Relaxed structures: Pnma CaMnO3(010) on Fd-3m Gd2Ti2O7(100)

2 cells of CaMnO3(010) on 1 of Gd2Ti2O7(100), with [101] along [011]; the film is strained by −3.4% and −4.1% in the plane and +3.4% along its normal. The learned potential PET-MAD placed the film on the substrate, for up to three pairs of terminations. DFT then relaxed up to 6 Å on each side of the interface, with the rest of the substrate held and the rest of the film rigid, and the same atoms of each slab alone.

The interface (24 Ca, 16 Gd, 24 Mn, 128 O and 16 Ti atoms), relaxed in r2SCAN+rVV10:
208
Lattice="7.1646 0 0 0 7.1646 0 0 0 57.6" pbc="T T F"
O 5.03 2.014 6.641
O 5.033 5.145 6.637
Ti 4.949 3.58 7.545
Gd 5.477 7.16 7.556
O 3.422 3.583 8.673
O 3.854 -0.001 8.887
O 5.863 2.287 8.957
O 5.864 4.877 8.954
O 7.136 7.164 9.384
Gd 3.678 1.801 10.051
Gd 3.675 5.367 10.053
Ti 6.974 1.732 10.232
Ti 6.972 5.425 10.235
O 0.037 3.582 11.009
O 1.577 1.48 11.172
O 1.576 5.686 11.173
O 5.633 1.466 11.419
O 3.62 3.581 11.417
O 5.631 5.698 11.418
O 3.606 7.163 11.93
Ti 1.885 0 12.521
Gd 1.781 3.582 12.542
Gd 5.349 3.583 12.661
Ti 5.394 0 12.763
O 0 0 13.41
O 2.122 1.461 13.878
O 5.043 1.461 13.878
O 0 3.582 13.878
O 2.122 5.704 13.878
O 5.043 5.704 13.878
O 3.582 3.582 14.345
Gd 0 1.791 15.144
Ti 3.582 1.791 15.144
Gd 0 5.373 15.144
Ti 3.582 5.373 15.144
O 3.582 0 15.943
O 0 0 16.411
O 2.122 2.122 16.411
O 5.043 2.122 16.411
O 2.122 5.043 16.411
O 5.043 5.043 16.411
O 0 3.582 16.878
Gd 1.791 0 17.677
Gd 5.373 0 17.677
Ti 1.791 3.582 17.677
Ti 5.373 3.582 17.677
O 3.582 3.582 18.476
O 3.582 0 18.944
O 1.461 2.122 18.944
O 5.704 2.122 18.944
O 1.461 5.043 18.944
O 5.704 5.043 18.944
O 0 0 19.411
Ti 0 1.791 20.21
Gd 3.582 1.791 20.21
Ti 0 5.373 20.21
Gd 3.582 5.373 20.21
O 0 3.582 21.009
O 1.461 1.461 21.477
O 5.704 1.461 21.477
O 3.582 3.582 21.477
O 1.461 5.704 21.477
O 5.704 5.704 21.477
O 3.582 0 21.944
Ti 1.771 7.164 22.652
Ti 5.401 0.001 22.764
Gd 1.785 3.583 22.755
Gd 5.386 3.576 22.78
O 0.007 7.161 23.354
O 0.018 3.581 23.937
O 2.054 1.513 24.011
O 2.057 5.649 24.021
O 5.14 1.478 24.14
O 5.133 5.687 24.134
O 3.64 3.58 24.403
Ti 3.457 1.753 25.169
Ti 3.469 5.408 25.18
Gd 0.002 1.734 25.316
Gd 7.16 5.457 25.276
O 3.753 0.004 25.872
O 0.898 0.003 26.052
O 0.175 3.611 26.442
O 2.766 2.288 26.752
O 2.853 4.865 26.786
Ti 1.478 3.588 27.67
Gd 2.288 7.16 27.79
O 0.579 1.748 27.978
O 0.718 5.446 27.979
O 4.493 0.027 29.358
O 2.401 1.406 29.635
O 1.054 3.592 29.564
O 5.941 4.944 29.662
Mn 0.551 1.786 29.757
Mn 0.525 5.402 29.751
O 2.421 5.773 29.833
Mn 4.172 1.795 29.947
O 3.823 3.59 29.908
Mn 4.244 5.433 29.907
O 0.286 0.006 30.075
O 5.947 2.111 30.112
Ca 2.172 0.054 31.662
Ca 5.924 0.184 31.721
O 3.963 1.537 31.718
Ca 2.301 3.716 31.652
Ca 5.89 3.705 31.723
O 0.486 5.182 31.748
O 4.357 5.624 31.696
O 0.803 1.996 31.766
O 0.234 0.012 33.419
O 5.971 2.174 33.411
O 3.817 3.596 33.371
O 2.407 5.778 33.437
Mn 0.614 1.81 33.61
Mn 0.616 5.383 33.616
Mn 4.191 1.805 33.657
Mn 4.177 5.382 33.658
O 4.57 0.012 33.844
O 5.972 5.012 33.822
O 2.407 1.438 33.853
O 0.975 3.599 33.86
O 0.385 1.605 35.527
O 4.387 2.033 35.526
Ca 2.488 3.451 35.528
Ca 6.125 3.504 35.526
O 3.968 5.188 35.527
O 0.805 5.615 35.526
Ca 6.07 7.033 35.528
Ca 2.543 7.086 35.526
O 4.508 0.006 37.191
O 2.418 1.5 37.191
O 0.925 3.588 37.191
O 6 5.082 37.191
Mn 0.632 1.796 37.442
Mn 4.214 1.796 37.441
Mn 0.632 5.378 37.441
Mn 4.214 5.379 37.442
O 0.34 0.004 37.692
O 6.01 2.091 37.691
O 3.922 3.587 37.692
O 2.427 5.673 37.691
Ca 2.301 0.088 39.356
Ca 5.941 0.142 39.356
O 4.04 1.56 39.356
O 0.879 1.987 39.356
Ca 2.358 3.725 39.356
Ca 5.883 3.67 39.356
O 0.458 5.143 39.356
O 4.461 5.57 39.356
O 0.339 0.005 41.02
O 6.01 2.092 41.02
O 3.921 3.587 41.02
O 2.427 5.674 41.02
Mn 0.632 1.797 41.271
Mn 4.214 1.796 41.271
Mn 0.631 5.378 41.271
Mn 4.214 5.379 41.271
O 4.508 0.006 41.521
O 2.418 1.5 41.521
O 0.926 3.589 41.521
O 6 5.082 41.521
O 0.385 1.605 43.186
O 4.387 2.033 43.186
Ca 2.488 3.451 43.187
Ca 6.125 3.504 43.185
O 3.968 5.188 43.186
O 0.805 5.615 43.186
Ca 6.07 7.033 43.187
Ca 2.543 7.086 43.185
O 2.418 1.5 44.85
O 6 5.082 44.85
O 4.508 0.006 44.85
O 0.925 3.588 44.85
Mn 0.632 1.796 45.101
Mn 4.214 1.796 45.1
Mn 0.632 5.378 45.1
Mn 4.214 5.379 45.101
O 0.34 0.004 45.351
O 6.01 2.091 45.35
O 3.922 3.587 45.351
O 2.427 5.673 45.35
Ca 2.298 0.084 47.023
Ca 5.927 0.13 47.023
O 4.055 1.602 47.024
O 0.827 1.956 47.025
Ca 2.345 3.712 47.023
Ca 5.88 3.666 47.023
O 0.472 5.184 47.024
O 4.409 5.539 47.025
O 0.245 0.008 48.8
O 6.004 2.185 48.8
O 3.827 3.59 48.8
O 2.421 5.767 48.8
Mn 0.636 1.806 48.99
Mn 4.206 1.793 48.991
Mn 0.623 5.375 48.991
Mn 4.218 5.388 48.99
O 4.606 0.01 49.102
O 2.419 1.406 49.104
O 1.024 3.592 49.102
O 6.002 4.988 49.104
Ca 2.512 3.534 50.799
Ca 6.058 3.499 50.8
Ca 2.476 7.081 50.8
Ca 6.094 7.117 50.799
O 0.523 1.718 50.899
O 4.294 1.904 50.9
O 4.105 5.301 50.899
O 0.712 5.486 50.9

The strained slab of Pnma CaMnO3(010) alone (24 Ca, 24 Mn and 72 O atoms), relaxed in r2SCAN+rVV10:
120
Lattice="7.1646 0 0 0 7.1646 0 0 0 34.56" pbc="T T F"
O 4.519 0.018 6.688
O 2.373 1.453 6.688
O 0.937 3.6 6.688
O 5.955 5.035 6.688
Mn 4.109 1.779 7.022
Mn 0.611 1.864 7.021
Mn 0.526 5.362 7.021
Mn 4.193 5.446 7.022
O 0.294 0.016 7.074
O 5.957 2.097 7.076
O 3.876 3.598 7.077
O 2.374 5.679 7.075
Ca 2.219 0.075 8.713
Ca 5.898 0.171 8.712
Ca 5.801 3.658 8.713
Ca 2.314 3.753 8.713
O 3.967 1.584 8.826
O 0.805 2.006 8.826
O 0.384 5.167 8.826
O 4.387 5.59 8.826
O 0.194 0.021 10.492
O 5.952 2.196 10.494
O 3.777 3.603 10.491
O 2.369 5.778 10.494
Mn 0.577 1.807 10.732
Mn 4.165 1.814 10.731
Mn 0.583 5.396 10.731
Mn 4.159 5.389 10.732
O 4.533 0.022 10.941
O 2.368 1.438 10.94
O 0.951 3.604 10.941
O 5.95 5.02 10.94
O 0.351 1.616 12.618
O 4.353 2.043 12.618
Ca 2.454 3.462 12.619
Ca 6.09 3.515 12.618
O 3.933 5.199 12.618
O 0.77 5.626 12.618
Ca 6.036 7.044 12.619
Ca 2.508 7.097 12.618
O 4.473 0.017 14.283
O 2.383 1.511 14.282
O 0.891 3.599 14.283
O 5.966 5.093 14.282
Mn 0.597 1.807 14.533
Mn 4.18 1.807 14.533
Mn 0.598 5.389 14.533
Mn 4.18 5.389 14.533
O 0.305 0.015 14.784
O 5.975 2.102 14.783
O 3.888 3.598 14.784
O 2.393 5.684 14.783
Ca 2.267 0.099 16.448
Ca 5.906 0.153 16.448
O 4.005 1.571 16.447
O 0.844 1.998 16.448
Ca 2.324 3.736 16.448
Ca 5.849 3.681 16.448
O 0.423 5.154 16.447
O 4.426 5.581 16.448
O 0.305 0.016 18.112
O 5.975 2.103 18.112
O 3.887 3.598 18.112
O 2.393 5.685 18.112
Mn 0.597 1.808 18.363
Mn 4.179 1.807 18.363
Mn 0.597 5.389 18.363
Mn 4.18 5.39 18.363
O 4.473 0.017 18.613
O 2.383 1.511 18.613
O 0.891 3.6 18.613
O 5.966 5.093 18.613
O 0.351 1.616 20.278
O 4.353 2.043 20.277
Ca 2.454 3.462 20.278
Ca 6.09 3.515 20.277
O 3.933 5.199 20.278
O 0.77 5.626 20.277
Ca 6.036 7.044 20.278
Ca 2.508 7.097 20.277
O 4.473 0.017 21.942
O 2.383 1.511 21.941
O 0.891 3.599 21.942
O 5.966 5.093 21.941
Mn 0.597 1.807 22.192
Mn 4.18 1.807 22.192
Mn 0.598 5.389 22.192
Mn 4.18 5.389 22.192
O 0.305 0.015 22.443
O 5.975 2.102 22.442
O 3.888 3.598 22.443
O 2.393 5.684 22.442
Ca 2.263 0.095 24.114
Ca 5.892 0.141 24.114
O 4.02 1.613 24.115
O 0.792 1.967 24.117
Ca 2.31 3.723 24.114
Ca 5.845 3.677 24.114
O 0.438 5.195 24.115
O 4.374 5.55 24.117
O 0.21 0.019 25.891
O 5.969 2.196 25.891
O 3.792 3.601 25.891
O 2.387 5.778 25.891
Mn 0.601 1.817 26.081
Mn 4.171 1.804 26.082
Mn 0.589 5.386 26.082
Mn 4.183 5.399 26.081
O 4.571 0.021 26.193
O 2.385 1.417 26.196
O 0.989 3.603 26.193
O 5.967 4.999 26.196
Ca 2.477 3.545 27.89
Ca 6.023 3.51 27.891
Ca 2.441 7.092 27.891
Ca 6.06 7.128 27.89
O 0.488 1.73 27.991
O 4.259 1.915 27.991
O 4.071 5.312 27.991
O 0.677 5.497 27.991

The interface (24 Ca, 16 Gd, 24 Mn, 128 O and 16 Ti atoms), relaxed in r2SCAN+rVV10:
208
Lattice="7.1646 0 0 0 7.1646 0 0 0 57.6" pbc="T T F"
O 5.513 2.291 6.64
Gd 5.752 0.437 7.892
Ti 5.379 3.554 7.895
O 6.356 5.143 8.377
O 3.74 3.996 8.495
O 3.885 0.129 8.794
O 1.278 2.473 8.92
O 5.597 2.273 9.168
O 0.008 0.127 9.525
Gd 3.258 2.054 9.758
Ti 7.054 5.514 10.15
Ti 0.162 1.99 10.2
Gd 3.554 5.621 10.155
O 0 3.735 11.051
O 1.519 5.792 11.122
O 5.591 5.749 11.184
O 3.566 3.656 11.309
O 1.574 1.573 11.379
O 5.838 1.506 11.534
O 3.573 7.155 11.928
Ti 1.835 0.036 12.644
Ti 5.386 0.123 12.623
Gd 5.361 3.546 12.58
Gd 1.836 3.604 12.644
O 0 0 13.409
O 2.122 1.461 13.877
O 5.043 1.461 13.877
O 0 3.582 13.877
O 2.122 5.704 13.877
O 5.043 5.704 13.877
O 3.582 3.582 14.344
Gd 0 1.791 15.143
Ti 3.582 1.791 15.143
Gd 0 5.373 15.143
Ti 3.582 5.373 15.143
O 3.582 0 15.942
O 0 0 16.41
O 2.122 2.122 16.41
O 5.043 2.122 16.41
O 2.122 5.043 16.41
O 5.043 5.043 16.41
O 0 3.582 16.877
Gd 1.791 0 17.676
Gd 5.373 0 17.676
Ti 1.791 3.582 17.676
Ti 5.373 3.582 17.676
O 3.582 3.582 18.475
O 3.582 0 18.943
O 1.461 2.122 18.943
O 5.704 2.122 18.943
O 1.461 5.043 18.943
O 5.704 5.043 18.943
O 0 0 19.41
Ti 0 1.791 20.209
Gd 3.582 1.791 20.209
Ti 0 5.373 20.209
Gd 3.582 5.373 20.209
O 0 3.582 21.008
O 1.461 1.461 21.476
O 5.704 1.461 21.476
O 3.582 3.582 21.476
O 1.461 5.704 21.476
O 5.704 5.704 21.476
O 3.582 0 21.944
Gd 5.419 3.584 22.718
Ti 1.766 7.067 22.734
Ti 5.368 7.114 22.707
Gd 1.781 3.664 22.788
O 7.15 7.144 23.486
O 2.273 5.719 23.829
O 5.126 5.633 23.986
O 5.106 1.459 24.133
O 7.153 3.57 24.104
O 1.999 1.481 24.163
O 3.616 3.492 24.306
Ti 3.51 1.737 25.147
Gd 7.101 1.594 25.173
Ti 3.695 5.216 25.233
Gd 6.852 5.215 25.6
O 3.646 7.131 25.741
O 2.019 4.865 26.158
O 4.872 4.815 26.529
O 0.168 7.155 26.672
O 2.967 2.17 26.958
O 0.169 3.12 27.033
Gd 2.164 6.992 27.396
Ti 1.803 3.581 27.608
O 1.857 5.184 28.513
O 1.814 2.999 29.497
O 2.14 0.223 29.632
Ca 7.06 1.754 29.605
O 5.377 7.049 29.641
Ca 3.748 1.828 29.75
O 5.549 3.564 29.674
Ca 7.094 5.364 29.701
Ca 3.738 5.373 29.804
O 0.142 0.297 31.313
O 1.547 5.258 31.266
O 3.689 3.837 31.377
O 5.109 1.696 31.476
Mn 1.909 3.457 31.526
Mn 5.496 3.48 31.533
Mn 1.931 7.088 31.501
Mn 5.513 7.092 31.53
O 0.125 3.069 31.626
O 5.868 5.281 31.682
O 3.719 6.683 31.725
O 2.317 1.691 31.812
Ca 0.279 1.612 33.442
O 2.053 3.723 33.414
Ca 0.192 5.163 33.449
O 1.707 6.868 33.438
O 5.706 0.09 33.467
Ca 3.83 1.556 33.5
O 5.315 3.336 33.472
Ca 3.831 5.192 33.467
O 2.21 1.698 35.092
O 0.121 3.192 35.092
O 5.793 5.281 35.092
O 3.703 6.775 35.092
Mn 1.917 3.489 35.343
Mn 5.5 3.489 35.343
Mn 1.917 7.071 35.343
Mn 5.5 7.071 35.343
O 0.13 0.201 35.592
O 5.208 1.697 35.594
O 3.713 3.783 35.592
O 1.625 5.279 35.594
O 2.164 0.098 37.257
Ca 0.004 1.78 37.258
Ca 3.644 1.835 37.257
O 1.743 3.253 37.257
O 5.746 3.68 37.257
Ca 0.061 5.417 37.257
Ca 3.586 5.363 37.258
O 5.325 6.835 37.257
O 0.13 0.202 38.922
O 5.207 1.697 38.922
O 3.713 3.784 38.922
O 1.624 5.279 38.922
Mn 1.917 3.489 39.172
Mn 5.5 3.49 39.172
Mn 1.917 7.072 39.172
Mn 5.499 7.071 39.172
O 2.211 1.699 39.422
O 0.121 3.192 39.422
O 5.793 5.281 39.422
O 3.703 6.774 39.422
O 5.672 0.143 41.087
Ca 0.245 1.614 41.087
Ca 3.773 1.561 41.088
O 5.253 3.298 41.087
O 2.09 3.725 41.087
Ca 0.191 5.144 41.088
Ca 3.828 5.197 41.087
O 1.671 6.88 41.087
O 2.21 1.698 42.752
O 0.121 3.192 42.751
O 5.793 5.281 42.752
O 3.703 6.775 42.751
Mn 1.917 3.489 43.002
Mn 5.5 3.489 43.002
Mn 1.917 7.071 43.002
Mn 5.5 7.071 43.002
O 0.13 0.201 43.252
O 5.208 1.697 43.253
O 3.713 3.783 43.252
O 1.625 5.279 43.253
O 2.164 0.098 44.916
Ca 0.004 1.78 44.917
Ca 3.644 1.835 44.916
O 1.743 3.253 44.916
O 5.746 3.68 44.916
Ca 0.061 5.417 44.916
Ca 3.586 5.363 44.917
O 5.325 6.835 44.916
O 0.141 0.251 46.62
O 5.17 1.696 46.62
O 3.724 3.833 46.62
O 1.588 5.279 46.62
Mn 1.928 3.488 46.835
Mn 5.513 3.493 46.834
Mn 1.931 7.075 46.834
Mn 5.51 7.07 46.835
O 2.281 1.7 47.075
O 0.137 3.14 47.076
O 5.863 5.283 47.075
O 3.72 6.723 47.076
O 5.687 0.119 48.766
Ca 0.281 1.648 48.842
Ca 3.774 1.555 48.842
O 5.3 3.316 48.767
O 2.105 3.701 48.766
Ca 0.191 5.137 48.842
Ca 3.863 5.23 48.842
O 1.718 6.898 48.767
O 2.207 1.708 50.539
O 0.131 3.214 50.539
O 5.789 5.29 50.539
O 3.713 6.796 50.539
Mn 5.479 3.438 50.637
Mn 1.984 3.523 50.638
Mn 1.897 7.02 50.637
Mn 5.566 7.106 50.638
O 0.153 0.298 50.966
O 5.122 1.686 50.963
O 3.735 3.88 50.966
O 1.54 5.268 50.963

The strained slab of Pnma CaMnO3(010) alone (24 Ca, 24 Mn and 72 O atoms), relaxed in r2SCAN+rVV10:
120
Lattice="7.1646 0 0 0 7.1646 0 0 0 34.56" pbc="T T F"
O 1.853 3.41 6.605
O 5.602 3.576 6.604
O 5.438 6.992 6.604
O 2.02 7.158 6.605
Ca 0.083 1.8 6.754
Ca 3.628 1.763 6.754
Ca 0.047 5.344 6.753
Ca 3.668 5.383 6.754
O 0.141 0.327 8.402
O 5.103 1.707 8.4
O 3.723 3.909 8.401
O 1.52 5.289 8.401
Mn 1.938 3.506 8.513
Mn 5.505 3.492 8.513
Mn 1.923 7.074 8.513
Mn 5.521 7.089 8.513
O 2.333 1.707 8.672
O 0.14 3.097 8.672
O 5.916 5.29 8.672
O 3.723 6.679 8.672
O 5.673 0.108 10.465
Ca 0.263 1.629 10.482
Ca 3.801 1.585 10.482
O 5.323 3.339 10.463
O 2.091 3.69 10.465
Ca 0.219 5.168 10.482
Ca 3.845 5.212 10.482
O 1.741 6.921 10.463
O 2.221 1.714 12.118
O 0.131 3.208 12.118
O 5.803 5.296 12.118
O 3.714 6.79 12.118
Mn 1.928 3.504 12.369
Mn 5.51 3.505 12.369
Mn 1.927 7.087 12.369
Mn 5.51 7.087 12.369
O 0.141 0.217 12.618
O 5.218 1.713 12.62
O 3.723 3.799 12.618
O 1.636 5.295 12.62
O 2.174 0.113 14.283
Ca 0.015 1.796 14.284
Ca 3.654 1.851 14.283
O 1.753 3.268 14.283
O 5.756 3.696 14.283
Ca 0.072 5.433 14.283
Ca 3.597 5.378 14.284
O 5.335 6.851 14.283
O 0.141 0.218 15.948
O 5.217 1.713 15.948
O 3.723 3.8 15.948
O 1.635 5.295 15.948
Mn 1.927 3.504 16.199
Mn 5.51 3.505 16.198
Mn 1.927 7.087 16.198
Mn 5.509 7.087 16.199
O 2.221 1.715 16.449
O 0.131 3.208 16.448
O 5.803 5.297 16.449
O 3.713 6.79 16.448
O 5.683 0.159 18.113
Ca 0.256 1.63 18.113
Ca 3.784 1.577 18.114
O 5.263 3.314 18.113
O 2.1 3.741 18.113
Ca 0.201 5.159 18.114
Ca 3.838 5.212 18.113
O 1.681 6.896 18.113
O 2.221 1.714 19.778
O 0.131 3.208 19.777
O 5.803 5.296 19.778
O 3.714 6.79 19.777
Mn 1.928 3.504 20.028
Mn 5.51 3.505 20.028
Mn 1.927 7.087 20.028
Mn 5.51 7.087 20.028
O 0.141 0.217 20.278
O 5.218 1.713 20.279
O 3.723 3.799 20.278
O 1.636 5.295 20.279
O 2.174 0.113 21.942
Ca 0.015 1.796 21.943
Ca 3.654 1.851 21.942
O 1.753 3.268 21.942
O 5.756 3.696 21.942
Ca 0.072 5.433 21.942
Ca 3.597 5.378 21.943
O 5.335 6.851 21.942
O 0.152 0.267 23.646
O 5.18 1.712 23.647
O 3.734 3.849 23.646
O 1.598 5.294 23.647
Mn 1.938 3.504 23.861
Mn 5.524 3.509 23.86
Mn 1.942 7.091 23.86
Mn 5.52 7.086 23.861
O 2.291 1.716 24.101
O 0.147 3.156 24.102
O 5.873 5.298 24.101
O 3.73 6.738 24.102
O 5.698 0.134 25.792
O 5.31 3.331 25.793
O 2.115 3.717 25.792
O 1.728 6.914 25.793
Ca 3.784 1.571 25.868
Ca 0.291 1.663 25.868
Ca 0.202 5.153 25.868
Ca 3.874 5.245 25.868
O 2.217 1.723 27.565
O 0.141 3.229 27.565
O 5.8 5.306 27.565
O 3.724 6.812 27.565
Mn 1.994 3.539 27.664
Mn 5.489 3.453 27.663
Mn 1.907 7.035 27.663
Mn 5.577 7.121 27.664
O 0.163 0.313 27.992
O 5.133 1.702 27.989
O 3.745 3.896 27.992
O 1.55 5.284 27.989
